Relaxed structures: R3m InSe(0001) on Pa-3 MgTe2(110)

10 cells of InSe(0001) on 2 of MgTe2(110), with [10-10] along [001]; the film is strained by +1.1% and −0.9% in the plane and +0.0% along its normal. The learned potential PET-MAD placed the film on the substrate, for up to three pairs of terminations. DFT then relaxed up to 6 Å on each side of the interface, with the rest of the substrate held and the rest of the film rigid, and the same atoms of each slab alone.

The interface (60 In, 36 Mg, 60 Se and 72 Te atoms), relaxed in r2SCAN+rVV10:
228
Lattice="7.0431 0 0 0 19.9209 0 0 0 60.48" pbc="T T F"
Te 4.68 4.923 6.748
Te 4.68 14.883 6.748
Te 4.367 8.888 7.822
Te 4.367 18.849 7.822
Te 2.595 1.087 7.902
Te 2.595 11.047 7.902
Mg 7.023 5.008 8.294
Mg 7.023 14.968 8.294
Mg 6.939 0.112 8.381
Mg 6.939 10.073 8.381
Te 2.855 5.048 8.851
Te 2.855 15.009 8.851
Te 6.169 2.602 9.384
Te 6.169 12.563 9.384
Mg 3.574 7.519 10.322
Mg 3.574 17.48 10.322
Mg 3.378 2.477 10.373
Mg 3.378 12.437 10.373
Te 0.875 8.564 10.503
Te 0.875 18.525 10.503
Te 6.234 6.386 10.582
Te 6.234 16.347 10.582
Te 0.774 2.488 11.635
Te 0.774 12.449 11.635
Te 4.297 0.016 11.78
Te 4.297 9.976 11.78
Mg 0 0 12.93
Te 4.319 3.852 12.93
Mg 0 4.98 12.93
Te 2.724 6.108 12.93
Mg 0 9.96 12.93
Te 4.319 13.813 12.93
Mg 0 14.941 12.93
Te 2.724 16.068 12.93
Te 2.724 0 14.058
Te 2.724 9.96 14.058
Te 6.246 7.47 14.292
Te 6.246 17.431 14.292
Te 6.246 1.362 15.42
Mg 3.522 2.49 15.42
Te 0.797 3.618 15.42
Mg 3.522 7.47 15.42
Te 6.246 11.323 15.42
Mg 3.522 12.45 15.42
Te 0.797 13.578 15.42
Mg 3.522 17.431 15.42
Te 0.797 7.47 16.548
Te 0.797 17.431 16.548
Te 4.319 4.98 16.782
Te 4.319 14.941 16.782
Mg 0 0 17.91
Te 2.724 1.128 17.91
Mg 0 4.98 17.91
Te 4.319 8.832 17.91
Mg 0 9.96 17.91
Te 2.724 11.088 17.91
Mg 0 14.941 17.91
Te 4.319 18.793 17.91
Te 2.724 4.98 19.038
Te 2.724 14.941 19.038
Te 6.246 2.49 19.272
Te 6.246 12.45 19.272
Mg 3.522 2.49 20.4
Te 6.246 6.342 20.4
Mg 3.522 7.47 20.4
Te 0.797 8.598 20.4
Mg 3.522 12.45 20.4
Te 6.246 16.303 20.4
Mg 3.522 17.431 20.4
Te 0.797 18.559 20.4
Te 0.797 2.49 21.528
Te 0.797 12.45 21.528
Te 4.319 0 21.762
Te 4.319 9.96 21.762
Mg 0 0 22.89
Te 4.319 3.852 22.89
Mg 0 4.98 22.89
Te 2.724 6.108 22.89
Mg 0 9.96 22.89
Te 4.319 13.813 22.89
Mg 0 14.941 22.89
Te 2.724 16.068 22.89
Te 2.748 9.949 24.034
Te 2.737 19.907 24.037
Te 6.296 7.487 24.155
Te 6.257 17.429 24.231
Te 0.847 13.533 25.204
Te 6.162 1.377 25.346
Te 0.784 3.572 25.3
Mg 3.695 7.481 25.404
Te 6.232 11.342 25.371
Mg 3.449 2.429 25.499
Mg 3.514 12.388 25.489
Mg 3.622 17.448 25.453
Te 0.883 7.357 26.419
Te 0.843 17.349 26.472
Te 4.222 4.907 26.902
Te 4.219 14.877 26.894
Mg 0.228 9.871 27.503
Mg 7.036 14.878 27.5
Mg 0.028 19.812 27.53
Mg 7.007 5.008 27.566
Te 4.558 8.87 27.843
Te 2.635 1.069 28.037
Te 4.35 18.792 27.986
Te 2.806 11.047 28.051
Te 2.389 5.373 28.968
Te 2.354 14.581 28.982
Se 0.85 2.129 31.528
Se 0.809 10.084 31.516
Se 4.366 12.089 31.538
Se 0.867 18.086 31.499
Se 4.414 0.158 31.583
Se 4.407 4.085 31.585
Se 0.789 6.112 31.64
Se 4.344 8.094 31.555
Se 4.406 16.107 31.555
Se 0.791 14.09 31.66
In 2.063 0.147 32.797
In 2.053 4.091 32.814
In 2.029 8.128 32.826
In 5.536 10.089 32.821
In 2.038 12.05 32.801
In 2.064 16.123 32.804
In 5.606 18.083 32.83
In 5.606 2.127 32.872
In 5.484 6.111 32.873
In 5.472 14.085 32.868
In 2.043 0.14 35.601
In 5.573 2.129 35.633
In 2.047 4.118 35.61
In 5.564 6.115 35.636
In 2.043 8.111 35.616
In 5.568 10.1 35.61
In 2.046 12.087 35.604
In 5.561 14.085 35.634
In 2.048 16.085 35.606
In 5.575 18.072 35.613
Se 4.376 0.14 36.88
Se 0.855 2.132 36.88
Se 4.376 4.124 36.88
Se 0.855 6.116 36.88
Se 4.376 8.108 36.88
Se 0.855 10.1 36.88
Se 4.376 12.092 36.88
Se 0.855 14.084 36.88
Se 4.376 16.076 36.88
Se 0.855 18.068 36.88
Se 6.718 0.143 39.991
Se 3.197 2.136 39.991
Se 6.718 4.128 39.991
Se 3.197 6.12 39.991
Se 6.718 8.112 39.991
Se 3.197 10.104 39.991
Se 6.718 12.096 39.991
Se 3.197 14.088 39.991
Se 6.718 16.08 39.991
Se 3.197 18.072 39.991
In 4.388 0.143 41.257
In 0.867 2.135 41.257
In 4.388 4.127 41.257
In 0.867 6.119 41.257
In 4.388 8.112 41.257
In 0.867 10.104 41.257
In 4.388 12.096 41.257
In 0.867 14.088 41.257
In 4.388 16.08 41.257
In 0.867 18.072 41.257
In 4.393 0.139 44.046
In 0.872 2.131 44.046
In 4.393 4.123 44.046
In 0.872 6.116 44.046
In 4.393 8.108 44.046
In 0.872 10.1 44.046
In 4.393 12.092 44.046
In 0.872 14.084 44.046
In 4.393 16.076 44.046
In 0.872 18.068 44.046
Se 6.724 0.14 45.314
Se 3.203 2.132 45.314
Se 6.724 4.124 45.314
Se 3.203 6.116 45.314
Se 6.724 8.108 45.314
Se 3.203 10.1 45.314
Se 6.724 12.092 45.314
Se 3.203 14.084 45.314
Se 6.724 16.076 45.314
Se 3.203 18.068 45.314
Se 2.023 0.143 48.425
Se 5.545 2.136 48.425
Se 2.023 4.128 48.425
Se 5.545 6.12 48.425
Se 2.023 8.112 48.425
Se 5.545 10.104 48.425
Se 2.023 12.096 48.425
Se 5.545 14.088 48.425
Se 2.023 16.08 48.425
Se 5.545 18.072 48.425
In 6.736 0.143 49.691
In 3.215 2.135 49.691
In 6.736 4.127 49.691
In 3.215 6.119 49.691
In 6.736 8.112 49.691
In 3.215 10.104 49.691
In 6.736 12.096 49.691
In 3.215 14.088 49.691
In 6.736 16.08 49.691
In 3.215 18.072 49.691
In 6.73 0.14 52.482
In 3.208 2.132 52.482
In 6.73 4.124 52.482
In 3.208 6.116 52.482
In 6.73 8.108 52.482
In 3.208 10.1 52.482
In 6.73 12.092 52.482
In 3.208 14.084 52.482
In 6.73 16.076 52.482
In 3.208 18.069 52.482
Se 2.018 0.141 53.754
Se 5.539 2.133 53.754
Se 2.018 4.125 53.754
Se 5.539 6.117 53.754
Se 2.018 8.109 53.754
Se 5.539 10.101 53.754
Se 2.018 12.094 53.754
Se 5.539 14.086 53.754
Se 2.018 16.078 53.754
Se 5.539 18.07 53.754

The strained slab of R3m InSe(0001) alone (60 In and 60 Se atoms), relaxed in r2SCAN+rVV10:
120
Lattice="7.0431 0 0 0 19.9209 0 0 0 35.84" pbc="T T F"
Se 4.387 0.139 6.819
Se 0.865 2.131 6.819
Se 4.387 4.123 6.819
Se 0.865 6.115 6.819
Se 4.387 8.107 6.819
Se 0.865 10.1 6.819
Se 4.387 12.092 6.819
Se 0.865 14.084 6.819
Se 4.387 16.076 6.819
Se 0.865 18.068 6.819
In 2.056 0.139 8.089
In 5.577 2.131 8.089
In 2.056 4.123 8.089
In 5.577 6.115 8.089
In 2.056 8.107 8.089
In 5.577 10.1 8.089
In 2.056 12.092 8.089
In 5.577 14.084 8.089
In 2.056 16.076 8.089
In 5.577 18.068 8.089
In 2.054 0.142 10.882
In 5.576 2.134 10.882
In 2.054 4.126 10.882
In 5.576 6.118 10.882
In 2.054 8.11 10.882
In 5.576 10.102 10.882
In 2.054 12.095 10.882
In 5.576 14.087 10.882
In 2.054 16.079 10.882
In 5.576 18.071 10.882
Se 4.384 0.143 12.148
Se 0.863 2.135 12.148
Se 4.384 4.127 12.148
Se 0.863 6.119 12.148
Se 4.384 8.111 12.148
Se 0.863 10.103 12.148
Se 4.384 12.095 12.148
Se 0.863 14.087 12.148
Se 4.384 16.079 12.148
Se 0.863 18.071 12.148
Se 6.726 0.146 15.258
Se 3.205 2.139 15.258
Se 6.726 4.131 15.258
Se 3.205 6.123 15.258
Se 6.726 8.115 15.258
Se 3.205 10.107 15.258
Se 6.726 12.099 15.258
Se 3.205 14.091 15.258
Se 6.726 16.083 15.258
Se 3.205 18.075 15.258
In 4.396 0.146 16.524
In 0.875 2.138 16.524
In 4.396 4.13 16.524
In 0.875 6.122 16.524
In 4.396 8.115 16.524
In 0.875 10.107 16.524
In 4.396 12.099 16.524
In 0.875 14.091 16.524
In 4.396 16.083 16.524
In 0.875 18.075 16.524
In 4.401 0.142 19.313
In 0.879 2.134 19.313
In 4.401 4.126 19.313
In 0.879 6.119 19.313
In 4.401 8.111 19.313
In 0.879 10.103 19.313
In 4.401 12.095 19.313
In 0.879 14.087 19.313
In 4.401 16.079 19.313
In 0.879 18.071 19.313
Se 6.732 0.143 20.581
Se 3.21 2.135 20.581
Se 6.732 4.127 20.581
Se 3.21 6.119 20.581
Se 6.732 8.111 20.581
Se 3.21 10.103 20.581
Se 6.732 12.095 20.581
Se 3.21 14.087 20.581
Se 6.732 16.079 20.581
Se 3.21 18.071 20.581
Se 2.031 0.146 23.692
Se 5.553 2.139 23.692
Se 2.031 4.131 23.692
Se 5.553 6.123 23.692
Se 2.031 8.115 23.692
Se 5.553 10.107 23.692
Se 2.031 12.099 23.692
Se 5.553 14.091 23.692
Se 2.031 16.083 23.692
Se 5.553 18.075 23.692
In 6.744 0.146 24.958
In 3.222 2.138 24.958
In 6.744 4.13 24.958
In 3.222 6.122 24.958
In 6.744 8.115 24.958
In 3.222 10.107 24.958
In 6.744 12.099 24.958
In 3.222 14.091 24.958
In 6.744 16.083 24.958
In 3.222 18.075 24.958
In 6.738 0.143 27.749
In 3.216 2.135 27.749
In 6.738 4.127 27.749
In 3.216 6.119 27.749
In 6.738 8.111 27.749
In 3.216 10.103 27.749
In 6.738 12.095 27.749
In 3.216 14.087 27.749
In 6.738 16.079 27.749
In 3.216 18.072 27.749
Se 2.026 0.144 29.021
Se 5.547 2.136 29.021
Se 2.026 4.128 29.021
Se 5.547 6.12 29.021
Se 2.026 8.112 29.021
Se 5.547 10.104 29.021
Se 2.026 12.097 29.021
Se 5.547 14.089 29.021
Se 2.026 16.081 29.021
Se 5.547 18.073 29.021
